Relaxed structures from a DFT study of CH2 adsorbed on Mo(110) precovered with 7.1 CH3 per nm²

They can include metastable forms and reference structures, such as a clean host or a free molecule. Learned potentials proposed many of the starting structures, and made any amorphous part.

A slab (C9H26Mo64), relaxed in rev-vdW-DF2 with the first 32 atoms held:
99
Lattice="10.9074 0 0 -3.6358 10.2836 0 0 0 22.5" pbc="T T F"
Mo 0 0 6
Mo 2.727 0 6
Mo 5.454 0 6
Mo 8.181 0 6
Mo -0.909 2.571 6
Mo 1.818 2.571 6
Mo 4.545 2.571 6
Mo 7.272 2.571 6
Mo -1.818 5.142 6
Mo 0.909 5.142 6
Mo 3.636 5.142 6
Mo 6.363 5.142 6
Mo -2.727 7.713 6
Mo 0 7.713 6
Mo 2.727 7.713 6
Mo 5.454 7.713 6
Mo 0.909 1.285 8.226
Mo 3.636 1.285 8.226
Mo 6.363 1.285 8.226
Mo 9.089 1.285 8.226
Mo 0 3.856 8.226
Mo 2.727 3.856 8.226
Mo 5.454 3.856 8.226
Mo 8.181 3.856 8.226
Mo -0.909 6.427 8.226
Mo 1.818 6.427 8.226
Mo 4.545 6.427 8.226
Mo 7.272 6.427 8.226
Mo -1.818 8.998 8.226
Mo 0.909 8.998 8.226
Mo 3.636 8.998 8.226
Mo 6.363 8.998 8.226
Mo 4.532 2.569 10.442
Mo 6.367 5.17 10.44
Mo -0.014 7.726 10.445
Mo 5.469 7.698 10.441
Mo 8.174 7.711 10.435
Mo -0.921 10.245 10.424
Mo 5.472 0 10.476
Mo 1.803 2.571 10.459
Mo 7.294 2.574 10.457
Mo 9.997 2.569 10.489
Mo 0.921 5.122 10.516
Mo 3.623 5.139 10.471
Mo -1.803 5.154 10.458
Mo 2.727 7.704 10.479
Mo 4.546 10.277 10.485
Mo 7.249 10.274 10.46
Mo 5.446 3.804 12.537
Mo 3.659 1.297 12.555
Mo 0.993 1.393 12.587
Mo 8.112 3.759 12.612
Mo -0.969 6.37 12.629
Mo 7.249 6.382 12.597
Mo 1.802 6.468 12.557
Mo -1.796 9.042 12.595
Mo 3.661 8.956 12.56
Mo 6.411 9.087 12.63
Mo 6.315 1.17 12.704
Mo 0.002 3.921 12.724
Mo 9.064 1.272 12.751
Mo 2.772 3.876 12.84
Mo 4.611 6.431 12.754
Mo 0.831 8.982 12.759
C 4.417 2.623 14.099
H 5.366 3.193 14.441
C 2.927 5.805 14.417
C 2.575 9.686 14.411
C 1.119 2.767 14.485
C 8.265 2.514 14.615
C -0.576 5.289 14.646
C 6.05 6.334 14.63
C -0.585 9.198 14.624
C 6.054 10.246 14.644
H 1.228 1.649 14.659
H 7.878 3.577 14.705
H 7.186 6.349 14.701
H -1.718 9.132 14.698
H -1.134 6.267 14.764
H 2.046 6.412 14.758
H 3.803 6.381 14.798
H 3.433 9.073 14.793
H 1.674 9.168 14.813
H 6.595 9.257 14.75
H 6.247 0.362 14.969
H 2.048 3.147 14.959
H 2.927 4.886 15.037
H 7.471 1.944 15.127
H 4.07 2.261 15.085
H -0.355 10.144 15.142
H 10.374 0.649 15.162
H 0.303 3.081 15.152
H -1.234 4.588 15.176
H 0.344 5.409 15.235
H 5.783 5.417 15.178
H 5.753 7.21 15.231
H 9.151 2.486 15.267
H -0.252 8.357 15.258
H 5.147 10.145 15.257

A slab (C9H26Mo64), relaxed in rev-vdW-DF2 with the first 32 atoms held:
99
Lattice="10.9074 0 0 -3.6358 10.2836 0 0 0 22.5" pbc="T T F"
Mo 0 0 6
Mo 2.727 0 6
Mo 5.454 0 6
Mo 8.181 0 6
Mo -0.909 2.571 6
Mo 1.818 2.571 6
Mo 4.545 2.571 6
Mo 7.272 2.571 6
Mo -1.818 5.142 6
Mo 0.909 5.142 6
Mo 3.636 5.142 6
Mo 6.363 5.142 6
Mo -2.727 7.713 6
Mo 0 7.713 6
Mo 2.727 7.713 6
Mo 5.454 7.713 6
Mo 0.909 1.285 8.226
Mo 3.636 1.285 8.226
Mo 6.363 1.285 8.226
Mo 9.089 1.285 8.226
Mo 0 3.856 8.226
Mo 2.727 3.856 8.226
Mo 5.454 3.856 8.226
Mo 8.181 3.856 8.226
Mo -0.909 6.427 8.226
Mo 1.818 6.427 8.226
Mo 4.545 6.427 8.226
Mo 7.272 6.427 8.226
Mo -1.818 8.998 8.226
Mo 0.909 8.998 8.226
Mo 3.636 8.998 8.226
Mo 6.363 8.998 8.226
Mo 5.459 0.002 10.449
Mo 4.541 2.555 10.449
Mo -1.812 5.149 10.44
Mo 6.354 5.149 10.425
Mo -2.734 7.733 10.429
Mo -0.891 10.249 10.416
Mo 8.174 0.015 10.475
Mo -0.886 2.579 10.472
Mo 1.818 2.566 10.454
Mo 7.265 2.555 10.489
Mo 3.648 5.128 10.5
Mo 0.923 5.152 10.473
Mo -0.005 7.735 10.461
Mo 2.733 7.725 10.473
Mo 5.424 7.716 10.467
Mo 7.273 10.276 10.484
Mo 0.991 1.272 12.538
Mo 7.202 6.425 12.528
Mo 3.65 1.341 12.576
Mo 8.222 3.883 12.57
Mo 1.766 6.345 12.623
Mo -0.996 6.371 12.568
Mo 0.863 8.943 12.623
Mo 3.577 8.96 12.623
Mo 6.414 9.059 12.602
Mo 6.432 1.312 12.689
Mo -0.045 3.792 12.704
Mo 2.734 3.899 12.703
Mo 5.506 3.94 12.687
Mo 4.558 6.512 12.744
Mo 9.019 1.274 12.773
Mo -1.817 8.973 12.809
C 4.236 2.803 14.102
H 4.274 1.679 14.419
C -0.013 1.985 14.411
C -1.311 4.851 14.393
C 5.907 5.57 14.41
H 6.085 4.47 14.637
C 2.133 5.041 14.629
H -1.429 5.966 14.583
C 4 7.905 14.64
C 7.664 8.961 14.646
C 7.709 1.315 14.711
H 0.901 1.391 14.695
H 8.582 4.434 14.672
H 6.908 6.036 14.653
H 0.786 8.848 14.721
C -0.349 8.906 14.65
H 6.549 9.147 14.711
H 1.582 6.024 14.754
H 3.353 8.825 14.751
H 6.601 1.163 14.853
H 10.043 1.464 14.894
H 0.115 2.919 14.976
H 4.225 3.253 15.109
H 1.493 4.34 15.186
H -0.673 4.544 15.235
H 3.067 5.151 15.202
H 5.259 5.897 15.237
H 3.41 7.152 15.181
H -0.667 8.023 15.227
H 7.826 8.011 15.179
H 4.913 8.106 15.22
H -0.603 9.812 15.223
H 8.134 0.465 15.271
H 7.928 2.25 15.252
H -2.845 9.771 15.275

A slab (C9H26Mo64), relaxed in rev-vdW-DF2 with the first 32 atoms held:
99
Lattice="10.9074 0 0 -3.6358 10.2836 0 0 0 22.5" pbc="T T F"
Mo 0 0 6
Mo 2.727 0 6
Mo 5.454 0 6
Mo 8.181 0 6
Mo -0.909 2.571 6
Mo 1.818 2.571 6
Mo 4.545 2.571 6
Mo 7.272 2.571 6
Mo -1.818 5.142 6
Mo 0.909 5.142 6
Mo 3.636 5.142 6
Mo 6.363 5.142 6
Mo -2.727 7.713 6
Mo 0 7.713 6
Mo 2.727 7.713 6
Mo 5.454 7.713 6
Mo 0.909 1.285 8.226
Mo 3.636 1.285 8.226
Mo 6.363 1.285 8.226
Mo 9.089 1.285 8.226
Mo 0 3.856 8.226
Mo 2.727 3.856 8.226
Mo 5.454 3.856 8.226
Mo 8.181 3.856 8.226
Mo -0.909 6.427 8.226
Mo 1.818 6.427 8.226
Mo 4.545 6.427 8.226
Mo 7.272 6.427 8.226
Mo -1.818 8.998 8.226
Mo 0.909 8.998 8.226
Mo 3.636 8.998 8.226
Mo 6.363 8.998 8.226
Mo 4.524 2.577 10.447
Mo -0.014 7.735 10.443
Mo 5.472 7.701 10.449
Mo -0.924 10.255 10.442
Mo 5.466 0.007 10.454
Mo -0.895 2.572 10.454
Mo 1.797 2.58 10.469
Mo 7.278 2.597 10.461
Mo -1.783 5.137 10.457
Mo 0.916 5.149 10.488
Mo 3.652 5.134 10.49
Mo 6.362 5.149 10.456
Mo 2.727 7.717 10.471
Mo 8.161 7.718 10.464
Mo 4.562 10.271 10.473
Mo 7.266 10.278 10.455
Mo 7.279 6.407 12.539
Mo 6.359 1.18 12.63
Mo 9.049 1.252 12.602
Mo 0.971 1.351 12.597
Mo 3.642 1.365 12.563
Mo 8.162 3.764 12.638
Mo -0.93 6.349 12.628
Mo 1.792 6.511 12.571
Mo 3.611 8.983 12.573
Mo -1.812 9.051 12.616
Mo 5.549 3.811 12.726
Mo 2.791 3.96 12.718
Mo 4.568 6.449 12.698
Mo -0.019 3.849 12.772
Mo 0.822 9.002 12.755
Mo 6.368 9.052 12.76
C 4.105 2.842 14.116
H 3.906 1.738 14.446
C 2.876 5.75 14.41
C 6.328 7.18 14.424
C 2.577 9.828 14.42
C 9.494 0.084 14.623
C 0.714 2.587 14.613
C 6.84 3.773 14.643
C -0.587 9.031 14.637
H 9.083 1.144 14.692
H 1.142 1.537 14.687
C -0.551 5.212 14.656
H -1.719 8.929 14.708
H 6.351 0.583 14.826
H 7.917 4.062 14.78
H -1.126 6.181 14.758
H 2.073 6.425 14.805
H 7.202 6.575 14.783
H 6.546 8.206 14.806
H 2.706 4.76 14.887
H 3.811 6.125 14.878
H 3.357 9.216 14.922
H 1.619 9.473 14.852
H 5.464 6.84 15.023
H 4.291 3.247 15.126
H 10.447 0.143 15.17
H -0.197 2.554 15.229
H 6.718 2.834 15.203
H 1.476 3.167 15.156
H -1.191 4.508 15.207
H 6.298 4.571 15.18
H 0.37 5.344 15.241
H -0.227 8.166 15.22
H 5.144 9.804 15.24
H -0.392 9.953 15.209

A slab (C9H26Mo64), relaxed in rev-vdW-DF2 with the first 32 atoms held:
99
Lattice="10.9074 0 0 -3.6358 10.2836 0 0 0 22.5" pbc="T T F"
Mo 0 0 6
Mo 2.727 0 6
Mo 5.454 0 6
Mo 8.181 0 6
Mo -0.909 2.571 6
Mo 1.818 2.571 6
Mo 4.545 2.571 6
Mo 7.272 2.571 6
Mo -1.818 5.142 6
Mo 0.909 5.142 6
Mo 3.636 5.142 6
Mo 6.363 5.142 6
Mo -2.727 7.713 6
Mo 0 7.713 6
Mo 2.727 7.713 6
Mo 5.454 7.713 6
Mo 0.909 1.285 8.226
Mo 3.636 1.285 8.226
Mo 6.363 1.285 8.226
Mo 9.089 1.285 8.226
Mo 0 3.856 8.226
Mo 2.727 3.856 8.226
Mo 5.454 3.856 8.226
Mo 8.181 3.856 8.226
Mo -0.909 6.427 8.226
Mo 1.818 6.427 8.226
Mo 4.545 6.427 8.226
Mo 7.272 6.427 8.226
Mo -1.818 8.998 8.226
Mo 0.909 8.998 8.226
Mo 3.636 8.998 8.226
Mo 6.363 8.998 8.226
Mo 9.071 5.172 10.448
Mo -0.009 7.727 10.435
Mo -0.918 10.27 10.422
Mo 7.247 10.276 10.45
Mo 5.445 0.004 10.497
Mo -0.912 2.584 10.464
Mo 1.829 2.554 10.471
Mo 4.536 2.574 10.454
Mo 7.293 2.575 10.467
Mo 0.924 5.131 10.475
Mo 3.638 5.129 10.479
Mo 6.363 5.171 10.48
Mo 2.729 7.693 10.467
Mo 5.481 7.679 10.461
Mo 8.169 7.697 10.455
Mo 4.551 10.272 10.465
Mo 3.684 8.95 12.546
Mo -1.795 9.111 12.535
Mo 0.941 1.413 12.583
Mo 5.457 3.764 12.563
Mo 8.143 3.763 12.629
Mo -0.048 3.888 12.574
Mo -0.913 6.376 12.621
Mo 1.743 6.446 12.563
Mo 6.432 9.079 12.629
Mo 6.348 1.168 12.652
Mo 3.644 1.256 12.688
Mo 7.297 6.431 12.747
Mo 0.894 8.989 12.713
Mo 9.079 1.273 12.76
Mo 2.775 3.844 12.825
Mo 4.591 6.45 12.759
C 4.258 2.757 14.158
C 1.002 2.971 14.403
H 5.311 3.195 14.431
C 2.825 5.816 14.433
C -0.535 9.737 14.424
C 2.639 9.693 14.416
C 8.397 2.55 14.642
H -1.637 9.5 14.583
C 6.077 10.243 14.642
H 7.966 3.595 14.732
H 1.824 6.246 14.734
C -1.932 6.445 14.665
H -0.794 6.432 14.724
C 5.782 6.395 14.682
H 6.555 9.217 14.732
H 3.193 0.493 14.823
H 0.883 1.924 14.782
H 6.88 6.511 14.838
H 3.531 9.139 14.804
H 6.282 0.401 14.92
H 1.928 3.316 14.903
H 0.179 3.569 14.864
H 3.562 6.505 14.879
H 1.785 9.142 14.855
H 2.941 4.88 15.008
H 10.435 0.592 15.178
H 7.636 1.949 15.165
H 3.936 2.525 15.191
H 5.537 5.47 15.23
H 5.382 7.263 15.238
H -2.211 7.356 15.217
H -0.038 9.09 15.168
H 9.296 2.566 15.275
H 8.683 5.566 15.257
H 5.172 10.179 15.263

A slab (C8H24Mo64), relaxed in rev-vdW-DF2 with the first 32 atoms held:
96
Lattice="10.9074 0 0 -3.6358 10.2836 0 0 0 22.5" pbc="T T F"
Mo 0 0 6
Mo 2.727 0 6
Mo 5.454 0 6
Mo 8.181 0 6
Mo -0.909 2.571 6
Mo 1.818 2.571 6
Mo 4.545 2.571 6
Mo 7.272 2.571 6
Mo -1.818 5.142 6
Mo 0.909 5.142 6
Mo 3.636 5.142 6
Mo 6.363 5.142 6
Mo -2.727 7.713 6
Mo 0 7.713 6
Mo 2.727 7.713 6
Mo 5.454 7.713 6
Mo 0.909 1.285 8.226
Mo 3.636 1.285 8.226
Mo 6.363 1.285 8.226
Mo 9.089 1.285 8.226
Mo 0 3.856 8.226
Mo 2.727 3.856 8.226
Mo 5.454 3.856 8.226
Mo 8.181 3.856 8.226
Mo -0.909 6.427 8.226
Mo 1.818 6.427 8.226
Mo 4.545 6.427 8.226
Mo 7.272 6.427 8.226
Mo -1.818 8.998 8.226
Mo 0.909 8.998 8.226
Mo 3.636 8.998 8.226
Mo 6.363 8.998 8.226
Mo -0.012 7.733 10.445
Mo 5.472 7.698 10.447
Mo -0.898 2.577 10.457
Mo 1.79 2.583 10.462
Mo 4.528 2.562 10.455
Mo 7.286 2.582 10.454
Mo -1.787 5.139 10.456
Mo 3.636 5.133 10.466
Mo 6.354 5.139 10.471
Mo 0.909 5.154 10.488
Mo 2.723 7.716 10.48
Mo 8.164 7.718 10.458
Mo -0.917 10.275 10.467
Mo 1.83 10.279 10.464
Mo 4.564 10.268 10.478
Mo 7.266 10.279 10.454
Mo 7.287 6.412 12.547
Mo 6.3 1.215 12.628
Mo 9.06 1.242 12.593
Mo 0.965 1.387 12.614
Mo 3.623 1.352 12.569
Mo 8.147 3.769 12.635
Mo 2.832 3.929 12.618
Mo -0.923 6.367 12.636
Mo 1.803 6.485 12.589
Mo 3.625 8.973 12.574
Mo -1.815 9.059 12.608
Mo 5.52 3.826 12.652
Mo 4.59 6.465 12.691
Mo -0.061 3.861 12.768
Mo 0.844 9.001 12.757
Mo 6.368 9.058 12.771
C 2.935 5.593 14.371
C 6.307 7.165 14.425
C 2.578 9.812 14.398
C 9.499 0.084 14.629
C 0.681 2.617 14.616
C 6.674 3.604 14.597
C -0.566 9.263 14.604
H 9.077 1.141 14.683
H 1.141 1.581 14.704
H 2.88 4.531 14.744
C -0.615 5.218 14.661
H -1.696 9.148 14.694
H 6.341 0.558 14.822
H 7.752 3.852 14.806
H -1.093 6.243 14.756
H 7.167 6.54 14.79
H 6.539 8.187 14.809
H 3.401 9.2 14.84
H 3.837 5.991 14.876
H 2.086 6.139 14.853
H 1.66 9.417 14.873
H 5.431 6.843 15.018
H 6.503 2.651 15.123
H 1.419 3.234 15.149
H 6.114 4.393 15.135
H -0.375 10.232 15.104
H 10.449 0.159 15.18
H -0.23 2.564 15.233
H -1.33 4.575 15.197
H 0.301 5.27 15.266
H -0.19 8.452 15.252
H 5.152 9.806 15.252
